Relaxed surfaces of MnBe2B2 (C2/m)

Miller indices refer to the conventional cell with roughly a = 8.1 Å, b = 2.8 Å, c = 5.0 Å, beta = 133.0°. A slab's termination, or an adsorbate's site, needn't be the most stable one. Unless it was free, the lattice is the bulk crystal's, which may come from another functional.

A (31-1) slab (24 B, 24 Be and 12 Mn atoms), relaxed in r2SCAN:
60
Lattice="5.9613 0 0 -2.98 7.429 0 0 0 25.6953" pbc="T T F"
Be -0.982 4.343 7.692
B 3.123 4.814 7.856
Be 3.224 2.843 7.994
Mn -0.01 0.113 8.063
B -0.173 2.398 8.122
Mn 1.223 3.854 8.14
Be 2.905 0.677 8.168
B 1.427 1.785 8.158
B 1.942 5.753 8.672
B 4.527 1.559 8.856
B 0.301 5.381 8.974
Be -1.539 5.817 9.164
Be 1.515 0.468 9.721
Be 2.843 4.294 9.78
Mn -0.785 3.522 9.904
Mn 0.842 7.168 9.944
Be 1.549 2.559 10.025
Be 2.884 6.417 10.348
B 4.285 1.71 10.593
B -0.18 5.427 10.679
B 2.674 1.233 11.031
B -1.824 4.993 11.024
Be 0.886 3.998 11.521
Be 5.188 0.366 11.725
Mn 3.165 3.188 11.783
Mn -1.291 6.918 11.836
Be -0.491 2.406 11.975
Be 0.995 6.079 12.051
B 3.616 5.181 12.625
B 2.155 1.417 12.654
B 0.517 0.974 12.955
B 2.037 4.639 12.983
Be -1.303 3.741 13.557
Be 0.183 7.414 13.634
Mn 0.983 2.903 13.772
Mn 2.488 6.632 13.825
Be 3.445 2.026 13.884
Be -1.195 5.823 14.088
B -0.003 1.159 14.577
B 1.516 4.828 14.585
B -0.128 4.393 14.93
B 4.348 0.681 15.015
Be 2.77 3.404 15.26
Be -1.857 7.262 15.583
Mn 4.811 2.652 15.665
Mn 0.477 6.298 15.705
Be 2.81 5.526 15.828
Be 1.157 1.923 15.887
Be 1.231 4.003 16.444
B -0.609 4.439 16.634
B 4.106 0.832 16.753
B 3.711 4.067 16.937
Be -0.233 1.715 17.441
B 1.246 0.606 17.451
Mn 2.683 2.278 17.545
Mn -1.531 5.966 17.468
B -0.134 7.422 17.486
Be 2.429 6.977 17.614
B 2.531 5.007 17.753
Be 0.674 5.478 17.917
